Relaxed structures from a DFT study of Al on Ir's site at the 1/2⟨110⟩ edge dislocation in Ir (Fm-3m)

They can include metastable forms and reference structures, such as a clean host or a free molecule. Learned potentials proposed many of the starting structures, and made any amorphous part.

The defect in the dipole's cell (AlIr743), relaxed in PBEsol with the first 506 atoms held:
744
Lattice="42.242 0 0 0.0701 26.5451 2.3458 0 0 9.383" pbc="T T T"
Ir 2.668 1.22 0.73
Ir 16.853 1.278 0.72
Ir 5.489 1.352 0.706
Ir 8.315 1.439 0.677
Ir 11.181 1.449 0.669
Ir 14.026 1.4 0.69
Ir 28.224 7.383 0.734
Ir 30.926 7.353 0.733
Ir 33.63 7.372 0.733
Ir 36.332 7.435 0.734
Ir 25.526 7.457 0.736
Ir 39.026 7.532 0.736
Ir 22.84 7.565 0.741
Ir 41.702 7.654 0.747
Ir 39.303 0.955 0.769
Ir 42.103 1.085 0.75
Ir 20.177 7.7 0.76
Ir 2.107 7.796 0.775
Ir 17.555 7.863 0.803
Ir 4.707 7.96 0.83
Ir 7.276 8.044 0.896
Ir 9.841 8.022 0.949
Ir 12.414 8.031 0.931
Ir 14.977 8.009 0.867
Ir 6.8 3.602 1.431
Ir 9.733 3.622 1.377
Ir 12.665 3.618 1.392
Ir 37.836 3.08 1.538
Ir 21.181 3.238 1.515
Ir 40.616 3.198 1.523
Ir 1.162 3.329 1.503
Ir 18.383 3.382 1.49
Ir 3.962 3.468 1.474
Ir 15.565 3.534 1.456
Ir 26.924 9.634 1.507
Ir 29.598 9.582 1.502
Ir 32.273 9.576 1.502
Ir 34.949 9.616 1.505
Ir 24.257 9.728 1.515
Ir 37.622 9.698 1.511
Ir 40.283 9.813 1.522
Ir 0.686 9.95 1.541
Ir 21.604 9.854 1.529
Ir 40.096 16.521 1.542
Ir 35.063 2.984 1.55
Ir 18.97 10.005 1.554
Ir 3.313 10.1 1.57
Ir 5.931 10.223 1.606
Ir 13.737 10.248 1.623
Ir 16.351 10.158 1.589
Ir 8.541 10.271 1.633
Ir 11.137 10.272 1.638
Ir 0.492 16.664 1.564
Ir 3.149 16.787 1.577
Ir 16.514 16.827 1.579
Ir 5.818 16.881 1.584
Ir 8.494 16.936 1.588
Ir 11.169 16.945 1.59
Ir 13.844 16.908 1.586
Ir 8.284 5.759 2.011
Ir 11.192 5.761 1.983
Ir 14.15 5.728 2.069
Ir 17.116 5.632 2.23
Ir 5.264 5.703 2.182
Ir 30.916 5.138 2.314
Ir 25.435 5.249 2.306
Ir 28.178 5.171 2.312
Ir 33.652 5.159 2.313
Ir 36.393 5.227 2.308
Ir 39.138 5.327 2.3
Ir 22.684 5.359 2.296
Ir 41.892 5.447 2.288
Ir 19.923 5.49 2.277
Ir 2.424 5.579 2.26
Ir 36.253 11.873 2.282
Ir 38.904 11.98 2.296
Ir 41.544 12.115 2.315
Ir 20.355 12.164 2.323
Ir 1.937 12.261 2.339
Ir 38.68 18.671 2.3
Ir 41.312 18.822 2.337
Ir 40.864 25.39 2.347
Ir 1.424 25.523 2.329
Ir 4.221 25.648 2.309
Ir 18.241 25.573 2.321
Ir 7.017 25.749 2.291
Ir 15.44 25.696 2.301
Ir 9.823 25.798 2.282
Ir 12.638 25.779 2.285
Ir 17.726 12.317 2.352
Ir 4.569 12.395 2.368
Ir 15.094 12.433 2.383
Ir 7.204 12.476 2.398
Ir 9.835 12.503 2.415
Ir 12.462 12.49 2.409
Ir 1.739 18.95 2.353
Ir 4.428 19.056 2.357
Ir 7.128 19.131 2.358
Ir 15.235 19.091 2.356
Ir 9.832 19.166 2.358
Ir 12.534 19.152 2.358
Ir 38.052 25.254 2.368
Ir 6.901 1.404 3.036
Ir 12.611 1.437 3.022
Ir 9.741 1.451 3.015
Ir 37.904 0.892 3.124
Ir 40.702 1.019 3.105
Ir 1.263 1.153 3.086
Ir 18.266 1.205 3.077
Ir 4.078 1.289 3.065
Ir 15.44 1.345 3.052
Ir 26.874 7.415 3.08
Ir 29.575 7.362 3.079
Ir 32.278 7.357 3.079
Ir 34.981 7.399 3.079
Ir 24.181 7.507 3.083
Ir 37.68 7.48 3.08
Ir 21.505 7.63 3.094
Ir 40.367 7.59 3.086
Ir 0.788 7.722 3.104
Ir 18.86 7.777 3.123
Ir 3.413 7.877 3.145
Ir 37.529 14.145 3.074
Ir 40.161 14.284 3.102
Ir 0.554 14.429 3.126
Ir 19.109 14.479 3.132
Ir 3.196 14.561 3.144
Ir 16.465 14.604 3.149
Ir 0.226 21.094 3.146
Ir 2.979 21.211 3.135
Ir 5.723 21.307 3.128
Ir 13.938 21.339 3.125
Ir 16.682 21.254 3.132
Ir 8.463 21.368 3.123
Ir 11.2 21.38 3.123
Ir 16.264 7.949 3.179
Ir 5.994 8.019 3.209
Ir 13.695 8.034 3.247
Ir 5.849 14.661 3.157
Ir 8.505 14.715 3.168
Ir 11.159 14.723 3.171
Ir 13.813 14.687 3.163
Ir 39.701 20.963 3.17
Ir 8.557 8.041 3.273
Ir 11.129 8.018 3.297
Ir 8.262 3.624 3.741
Ir 11.193 3.619 3.722
Ir 19.783 3.308 3.849
Ir 2.56 3.398 3.836
Ir 5.374 3.54 3.803
Ir 16.979 3.456 3.82
Ir 14.134 3.597 3.773
Ir 28.261 9.602 3.85
Ir 30.936 9.573 3.847
Ir 33.611 9.59 3.849
Ir 36.449 3.028 3.89
Ir 39.225 3.137 3.877
Ir 42.009 3.262 3.859
Ir 25.59 9.676 3.856
Ir 36.286 9.652 3.853
Ir 22.928 9.787 3.867
Ir 38.954 9.752 3.861
Ir 20.285 9.927 3.886
Ir 41.608 9.879 3.876
Ir 2.001 10.024 3.9
Ir 17.659 10.085 3.916
Ir 4.623 10.17 3.934
Ir 38.783 16.446 3.872
Ir 41.413 16.594 3.9
Ir 1.818 16.728 3.917
Ir 4.482 16.838 3.927
Ir 17.845 16.773 3.92
Ir 7.156 16.914 3.933
Ir 9.832 16.946 3.935
Ir 12.507 16.933 3.934
Ir 15.18 16.873 3.929
Ir 40.962 23.214 3.93
Ir 1.507 23.342 3.911
Ir 4.286 23.459 3.897
Ir 7.058 23.548 3.886
Ir 15.374 23.501 3.892
Ir 9.83 23.593 3.882
Ir 12.601 23.575 3.884
Ir 15.043 10.213 3.953
Ir 7.238 10.257 3.968
Ir 9.84 10.274 3.984
Ir 12.435 10.265 3.979
Ir 9.744 5.763 4.33
Ir 6.777 5.737 4.43
Ir 12.648 5.752 4.35
Ir 15.676 5.691 4.517
Ir 24.061 5.301 4.647
Ir 37.765 5.274 4.65
Ir 21.305 5.423 4.634
Ir 40.514 5.385 4.641
Ir 1.031 5.513 4.623
Ir 3.833 5.646 4.58
Ir 18.526 5.561 4.604
Ir 34.925 11.836 4.621
Ir 37.58 11.921 4.634
Ir 5.619 25.703 4.646
Ir 14.04 25.745 4.637
Ir 8.418 25.781 4.63
Ir 11.232 25.798 4.628
Ir 29.547 5.148 4.66
Ir 32.284 5.142 4.66
Ir 26.807 5.205 4.655
Ir 35.022 5.188 4.657
Ir 40.225 12.045 4.651
Ir 0.62 12.187 4.672
Ir 19.04 12.241 4.683
Ir 3.253 12.332 4.699
Ir 5.886 12.443 4.729
Ir 16.41 12.382 4.713
Ir 13.778 12.468 4.744
Ir 39.99 18.75 4.668
Ir 0.401 18.888 4.692
Ir 3.081 19.006 4.701
Ir 16.582 19.046 4.701
Ir 5.777 19.098 4.703
Ir 13.885 19.127 4.703
Ir 8.48 19.154 4.704
Ir 11.183 19.165 4.704
Ir 39.46 25.323 4.703
Ir 42.266 25.457 4.684
Ir 2.823 25.587 4.665
Ir 16.84 25.638 4.656
Ir 8.52 12.495 4.755
Ir 11.148 12.501 4.761
Ir 42.103 1.085 5.442
Ir 2.668 1.22 5.422
Ir 16.853 1.279 5.411
Ir 5.489 1.353 5.398
Ir 8.315 1.439 5.369
Ir 11.181 1.449 5.36
Ir 14.027 1.4 5.381
Ir 28.224 7.383 5.425
Ir 30.926 7.353 5.424
Ir 33.63 7.372 5.425
Ir 36.332 7.435 5.425
Ir 25.526 7.457 5.427
Ir 39.026 7.532 5.428
Ir 22.84 7.565 5.433
Ir 41.702 7.653 5.439
Ir 38.845 14.211 5.434
Ir 39.303 0.955 5.46
Ir 20.177 7.7 5.451
Ir 2.107 7.796 5.467
Ir 17.555 7.863 5.494
Ir 4.706 7.96 5.521
Ir 41.478 14.357 5.46
Ir 1.874 14.498 5.481
Ir 17.789 14.546 5.487
Ir 4.521 14.617 5.497
Ir 7.177 14.694 5.509
Ir 9.832 14.725 5.517
Ir 12.485 14.711 5.514
Ir 15.139 14.652 5.502
Ir 41.089 21.03 5.501
Ir 1.604 21.155 5.486
Ir 4.352 21.263 5.477
Ir 7.094 21.343 5.471
Ir 15.309 21.3 5.474
Ir 9.832 21.38 5.468
Ir 12.568 21.366 5.469
Ir 7.276 8.044 5.588
Ir 9.841 8.022 5.641
Ir 12.414 8.031 5.622
Ir 14.977 8.009 5.559
Ir 15.564 3.534 6.148
Ir 6.8 3.602 6.122
Ir 9.733 3.622 6.068
Ir 12.665 3.618 6.084
Ir 35.063 2.984 6.241
Ir 37.836 3.08 6.229
Ir 21.181 3.238 6.207
Ir 40.616 3.198 6.214
Ir 1.162 3.329 6.194
Ir 18.384 3.381 6.181
Ir 3.962 3.468 6.166
Ir 26.924 9.634 6.198
Ir 29.598 9.582 6.194
Ir 32.273 9.576 6.193
Ir 34.949 9.616 6.197
Ir 24.257 9.728 6.206
Ir 37.622 9.698 6.203
Ir 40.283 9.813 6.213
Ir 0.686 9.95 6.232
Ir 21.604 9.854 6.221
Ir 18.97 10.005 6.245
Ir 40.096 16.521 6.234
Ir 2.897 23.403 6.249
Ir 16.763 23.449 6.244
Ir 5.673 23.508 6.236
Ir 13.988 23.544 6.232
Ir 8.444 23.577 6.229
Ir 11.215 23.592 6.228
Ir 3.313 10.1 6.262
Ir 5.931 10.223 6.298
Ir 13.737 10.248 6.314
Ir 16.351 10.158 6.28
Ir 8.541 10.271 6.324
Ir 11.137 10.272 6.33
Ir 0.492 16.664 6.256
Ir 3.149 16.787 6.269
Ir 16.514 16.827 6.271
Ir 5.818 16.881 6.276
Ir 8.494 16.936 6.28
Ir 11.169 16.945 6.281
Ir 13.844 16.908 6.277
Ir 39.565 23.145 6.288
Ir 0.115 23.28 6.266
Ir 8.284 5.759 6.702
Ir 11.192 5.761 6.675
Ir 14.15 5.728 6.76
Ir 17.116 5.632 6.922
Ir 5.264 5.703 6.873
Ir 30.916 5.138 7.006
Ir 25.435 5.249 6.998
Ir 28.178 5.17 7.004
Ir 33.652 5.159 7.005
Ir 36.393 5.227 7
Ir 39.138 5.327 6.992
Ir 22.684 5.359 6.987
Ir 41.892 5.447 6.98
Ir 19.923 5.49 6.968
Ir 2.424 5.579 6.952
Ir 36.253 11.873 6.973
Ir 38.904 11.98 6.988
Ir 41.544 12.115 7.006
Ir 20.355 12.164 7.015
Ir 1.936 12.261 7.031
Ir 17.726 12.317 7.043
Ir 38.68 18.671 6.992
Ir 41.312 18.822 7.029
Ir 1.739 18.95 7.044
Ir 4.428 19.056 7.048
Ir 7.128 19.131 7.049
Ir 15.235 19.091 7.048
Ir 9.832 19.166 7.05
Ir 12.534 19.152 7.049
Ir 40.864 25.39 7.039
Ir 1.424 25.523 7.02
Ir 4.221 25.648 7.001
Ir 18.241 25.573 7.013
Ir 7.017 25.749 6.983
Ir 15.441 25.696 6.992
Ir 9.823 25.798 6.973
Ir 12.638 25.779 6.977
Ir 4.569 12.395 7.059
Ir 15.094 12.433 7.075
Ir 7.204 12.476 7.089
Ir 9.835 12.503 7.106
Ir 12.462 12.49 7.101
Ir 38.052 25.254 7.06
Ir 15.44 1.345 7.743
Ir 6.901 1.405 7.728
Ir 12.611 1.437 7.714
Ir 9.741 1.451 7.706
Ir 37.904 0.892 7.816
Ir 40.702 1.019 7.797
Ir 1.264 1.153 7.778
Ir 18.266 1.205 7.769
Ir 4.078 1.289 7.756
Ir 26.874 7.415 7.772
Ir 29.575 7.362 7.77
Ir 32.278 7.357 7.77
Ir 34.981 7.399 7.771
Ir 24.181 7.507 7.775
Ir 37.68 7.48 7.772
Ir 21.505 7.63 7.786
Ir 40.367 7.59 7.777
Ir 0.788 7.722 7.796
Ir 18.86 7.777 7.815
Ir 3.413 7.877 7.837
Ir 37.529 14.145 7.766
Ir 40.161 14.284 7.794
Ir 0.554 14.429 7.817
Ir 19.109 14.479 7.824
Ir 3.196 14.561 7.835
Ir 16.465 14.604 7.841
Ir 5.849 14.661 7.849
Ir 0.226 21.094 7.838
Ir 2.979 21.211 7.827
Ir 5.723 21.307 7.819
Ir 13.938 21.339 7.817
Ir 16.682 21.254 7.824
Ir 8.463 21.368 7.815
Ir 11.2 21.38 7.814
Ir 16.264 7.949 7.87
Ir 5.994 8.019 7.9
Ir 13.695 8.034 7.938
Ir 8.505 14.715 7.86
Ir 11.159 14.723 7.863
Ir 13.813 14.687 7.855
Ir 39.701 20.963 7.862
Ir 8.558 8.041 7.964
Ir 11.129 8.018 7.988
Ir 8.262 3.625 8.433
Ir 11.194 3.619 8.413
Ir 19.783 3.308 8.541
Ir 2.56 3.398 8.527
Ir 5.374 3.54 8.494
Ir 16.979 3.456 8.511
Ir 14.134 3.597 8.465
Ir 28.261 9.602 8.542
Ir 30.935 9.573 8.539
Ir 33.611 9.59 8.54
Ir 25.59 9.676 8.547
Ir 36.286 9.652 8.545
Ir 36.449 3.028 8.582
Ir 39.225 3.137 8.568
Ir 42.009 3.262 8.551
Ir 22.928 9.787 8.558
Ir 38.954 9.752 8.553
Ir 20.285 9.927 8.577
Ir 41.608 9.879 8.567
Ir 2.001 10.024 8.591
Ir 17.659 10.085 8.608
Ir 4.623 10.17 8.625
Ir 15.043 10.213 8.644
Ir 38.783 16.446 8.564
Ir 41.413 16.594 8.592
Ir 1.818 16.728 8.609
Ir 4.482 16.838 8.619
Ir 17.845 16.773 8.612
Ir 7.156 16.914 8.624
Ir 9.832 16.946 8.627
Ir 12.507 16.933 8.625
Ir 15.18 16.873 8.62
Ir 40.962 23.214 8.622
Ir 1.507 23.342 8.603
Ir 4.286 23.459 8.588
Ir 7.058 23.548 8.577
Ir 15.374 23.501 8.583
Ir 9.83 23.593 8.574
Ir 12.601 23.575 8.575
Ir 7.238 10.257 8.659
Ir 9.84 10.274 8.675
Ir 12.435 10.265 8.671
Ir 9.744 5.764 9.022
Ir 12.648 5.752 9.041
Ir 6.776 5.737 9.122
Ir 15.676 5.691 9.209
Ir 26.807 5.205 9.347
Ir 35.022 5.188 9.348
Ir 24.061 5.301 9.339
Ir 37.765 5.274 9.342
Ir 21.305 5.423 9.326
Ir 40.515 5.385 9.332
Ir 1.031 5.513 9.315
Ir 3.833 5.646 9.271
Ir 18.526 5.561 9.295
Ir 34.925 11.836 9.313
Ir 37.58 11.921 9.326
Ir 40.225 12.045 9.342
Ir 16.84 25.638 9.348
Ir 5.619 25.703 9.337
Ir 14.04 25.745 9.329
Ir 8.418 25.781 9.322
Ir 11.232 25.798 9.319
Ir 29.547 5.148 9.351
Ir 32.284 5.142 9.352
Ir 0.62 12.187 9.363
Ir 19.04 12.241 9.374
Ir 3.253 12.332 9.39
Ir 5.886 12.443 9.421
Ir 16.41 12.382 9.404
Ir 8.52 12.495 9.446
Ir 13.777 12.468 9.436
Ir 39.99 18.75 9.36
Ir 0.401 18.888 9.384
Ir 3.081 19.006 9.393
Ir 16.582 19.046 9.392
Ir 5.777 19.098 9.395
Ir 13.885 19.127 9.395
Ir 8.48 19.154 9.395
Ir 11.183 19.165 9.395
Ir 39.46 25.323 9.395
Ir 42.266 25.457 9.375
Ir 2.823 25.587 9.356
Ir 11.148 12.501 9.452
Ir 38.845 14.211 10.126
Ir 41.478 14.357 10.152
Ir 1.874 14.498 10.172
Ir 17.789 14.546 10.179
Ir 4.521 14.617 10.188
Ir 7.177 14.694 10.201
Ir 9.832 14.725 10.209
Ir 12.485 14.711 10.206
Ir 15.139 14.652 10.194
Ir 41.089 21.03 10.192
Ir 1.604 21.155 10.178
Ir 4.352 21.263 10.168
Ir 7.094 21.343 10.162
Ir 15.309 21.3 10.166
Ir 9.832 21.38 10.16
Ir 12.568 21.366 10.161
Ir 2.897 23.403 10.941
Ir 16.763 23.449 10.936
Ir 5.673 23.508 10.928
Ir 13.988 23.544 10.924
Ir 8.444 23.577 10.92
Ir 11.215 23.592 10.92
Ir 39.565 23.145 10.979
Ir 0.115 23.28 10.957
Ir 19.674 1.134 0.742
Ir 28.089 0.747 0.799
Ir 30.892 0.713 0.804
Ir 33.716 0.755 0.806
Ir 36.51 0.838 0.788
Ir 25.292 0.854 0.777
Ir 22.485 0.991 0.76
Ir 26.749 2.997 1.547
Ir 23.972 3.106 1.532
Ir 29.652 16.25 1.461
Ir 32.249 16.249 1.456
Ir 27.051 16.299 1.483
Ir 34.856 16.272 1.476
Ir 24.434 16.411 1.517
Ir 37.472 16.373 1.509
Ir 21.81 16.566 1.548
Ir 29.52 2.934 1.554
Ir 32.289 2.929 1.553
Ir 19.172 16.71 1.567
Ir 30.952 18.501 2.143
Ir 33.528 18.468 2.18
Ir 36.093 18.517 2.243
Ir 28.379 18.576 2.175
Ir 28.288 11.824 2.272
Ir 30.942 11.795 2.265
Ir 33.596 11.811 2.271
Ir 25.636 11.899 2.285
Ir 22.989 12.017 2.301
Ir 25.824 18.544 2.264
Ir 23.234 18.723 2.31
Ir 20.595 18.865 2.341
Ir 21.047 25.435 2.339
Ir 17.924 18.993 2.352
Ir 29.516 25.05 2.408
Ir 26.703 25.131 2.389
Ir 32.417 25.083 2.426
Ir 35.239 25.139 2.396
Ir 23.862 25.286 2.36
Ir 29.633 14.026 3.028
Ir 32.261 14.018 3.025
Ir 27.004 14.079 3.048
Ir 34.894 14.053 3.045
Ir 26.691 0.796 3.134
Ir 35.115 0.791 3.145
Ir 23.896 0.912 3.112
Ir 21.079 1.063 3.098
Ir 24.37 14.177 3.079
Ir 21.742 14.331 3.109
Ir 19.428 21.14 3.138
Ir 29.49 0.726 3.15
Ir 32.299 0.718 3.15
Ir 24.942 20.847 3.198
Ir 36.869 20.838 3.234
Ir 22.162 21.005 3.154
Al 28.014 20.78 3.399
Ir 33.929 20.768 3.395
Ir 31.041 20.759 3.46
Ir 30.947 16.249 3.798
Ir 25.743 16.333 3.843
Ir 28.353 16.288 3.808
Ir 33.549 16.251 3.809
Ir 36.163 16.312 3.838
Ir 30.906 2.924 3.9
Ir 33.674 2.948 3.897
Ir 25.361 3.048 3.885
Ir 28.135 2.957 3.898
Ir 22.582 3.166 3.869
Ir 23.124 16.488 3.879
Ir 20.494 16.64 3.904
Ir 23.736 23.106 3.944
Ir 20.939 23.261 3.922
Ir 18.153 23.391 3.905
Ir 26.595 22.919 3.984
Ir 29.487 22.872 4.034
Ir 35.345 22.949 3.997
Ir 38.168 23.076 3.956
Ir 32.466 22.901 4.062
Ir 29.675 18.517 4.49
Ir 32.244 18.485 4.5
Ir 29.615 11.803 4.613
Ir 32.268 11.797 4.613
Ir 26.961 11.854 4.623
Ir 24.311 11.952 4.638
Ir 27.095 18.493 4.572
Ir 34.808 18.479 4.555
Ir 24.531 18.622 4.627
Ir 37.382 18.587 4.619
Ir 21.671 12.088 4.657
Ir 21.918 18.797 4.674
Ir 19.261 18.931 4.693
Ir 28.116 25.085 4.749
Ir 25.27 25.212 4.713
Ir 36.647 25.193 4.727
Ir 22.451 25.363 4.696
Ir 19.643 25.507 4.676
Ir 30.984 25.07 4.767
Ir 33.834 25.101 4.76
Ir 19.675 1.133 5.434
Ir 28.32 14.045 5.378
Ir 30.947 14.018 5.369
Ir 33.576 14.03 5.379
Ir 25.686 14.116 5.41
Ir 36.211 14.091 5.405
Ir 23.056 14.252 5.441
Ir 28.088 0.744 5.495
Ir 30.904 0.723 5.503
Ir 33.711 0.751 5.495
Ir 36.51 0.837 5.481
Ir 25.289 0.855 5.473
Ir 22.487 0.989 5.452
Ir 20.425 14.404 5.467
Ir 23.574 20.929 5.511
Ir 38.3 20.897 5.538
Ir 20.799 21.076 5.493
Ir 18.056 21.2 5.482
Ir 26.601 20.808 5.695
Ir 35.421 20.793 5.656
Ir 29.507 20.755 5.801
Ir 32.423 20.754 5.799
Ir 32.248 16.244 6.147
Ir 29.652 16.259 6.148
Ir 29.518 2.934 6.244
Ir 32.292 2.933 6.246
Ir 26.749 2.999 6.237
Ir 23.972 3.106 6.223
Ir 27.05 16.284 6.175
Ir 34.855 16.271 6.167
Ir 24.434 16.405 6.208
Ir 37.472 16.373 6.201
Ir 21.811 16.566 6.239
Ir 19.172 16.71 6.259
Ir 25.155 23.011 6.288
Ir 36.765 23.008 6.32
Ir 22.341 23.188 6.277
Ir 19.545 23.329 6.259
Ir 28.061 22.91 6.379
Ir 30.959 22.894 6.389
Ir 33.911 22.902 6.376
Ir 30.956 18.504 6.828
Ir 25.823 18.546 6.935
Ir 28.384 18.492 6.875
Ir 33.526 18.47 6.869
Ir 36.092 18.518 6.935
Ir 28.288 11.825 6.963
Ir 30.942 11.795 6.957
Ir 33.596 11.811 6.963
Ir 25.635 11.898 6.977
Ir 22.989 12.016 6.993
Ir 23.236 18.718 7.001
Ir 20.595 18.867 7.031
Ir 17.925 18.993 7.044
Ir 21.047 25.436 7.03
Ir 26.691 25.139 7.067
Ir 29.548 25.076 7.109
Ir 32.403 25.07 7.111
Ir 35.239 25.138 7.088
Ir 23.873 25.28 7.051
Ir 29.634 14.027 7.716
Ir 32.26 14.019 7.717
Ir 27.003 14.079 7.738
Ir 34.894 14.053 7.737
Ir 29.489 0.725 7.842
Ir 32.31 0.731 7.849
Ir 26.689 0.798 7.828
Ir 35.112 0.79 7.834
Ir 23.891 0.919 7.807
Ir 21.081 1.062 7.788
Ir 24.37 14.179 7.772
Ir 21.741 14.329 7.8
Ir 19.429 21.141 7.832
Ir 36.876 20.837 7.928
Ir 24.925 20.852 7.86
Ir 22.174 21.007 7.851
Ir 28.1 20.78 8.146
Ir 33.901 20.768 8.094
Ir 31.017 20.754 8.152
Ir 25.742 16.343 8.537
Ir 28.357 16.263 8.508
Ir 30.951 16.251 8.492
Ir 33.551 16.25 8.5
Ir 36.164 16.312 8.529
Ir 30.903 2.924 8.591
Ir 25.362 3.048 8.577
Ir 28.135 2.961 8.589
Ir 33.679 2.954 8.591
Ir 22.578 3.17 8.561
Ir 23.125 16.489 8.57
Ir 20.495 16.642 8.597
Ir 23.74 23.118 8.641
Ir 38.169 23.076 8.649
Ir 20.939 23.262 8.613
Ir 18.151 23.391 8.596
Ir 26.547 22.928 8.657
Ir 32.438 22.908 8.741
Ir 35.344 22.944 8.689
Ir 29.558 22.896 8.772
Ir 27.109 18.488 9.245
Ir 29.668 18.516 9.196
Ir 32.246 18.479 9.191
Ir 34.809 18.478 9.247
Ir 29.615 11.804 9.304
Ir 32.266 11.802 9.305
Ir 26.961 11.855 9.315
Ir 24.312 11.956 9.33
Ir 21.671 12.088 9.349
Ir 24.541 18.635 9.326
Ir 37.382 18.588 9.311
Ir 21.92 18.794 9.365
Ir 19.263 18.933 9.385
Ir 28.104 25.088 9.423
Ir 33.827 25.099 9.446
Ir 25.286 25.206 9.407
Ir 36.646 25.192 9.418
Ir 22.451 25.364 9.385
Ir 19.643 25.506 9.367
Ir 30.978 25.076 9.469
Ir 28.318 14.042 10.073
Ir 30.944 14.028 10.063
Ir 33.576 14.03 10.07
Ir 25.686 14.122 10.102
Ir 36.211 14.091 10.097
Ir 23.056 14.255 10.133
Ir 20.426 14.405 10.158
Ir 23.579 20.94 10.206
Ir 38.3 20.897 10.231
Ir 20.799 21.075 10.18
Ir 18.049 21.2 10.172
Ir 26.362 20.772 10.261
Ir 35.406 20.796 10.345
Ir 29.595 20.772 10.513
Ir 32.438 20.753 10.478
Ir 19.543 23.328 10.949
Ir 27.977 22.858 11.023
Ir 25.17 23.03 11.014
Ir 36.763 23.008 11.011
Ir 22.337 23.188 10.969
Ir 31.012 22.906 11.125
Ir 33.901 22.909 11.065
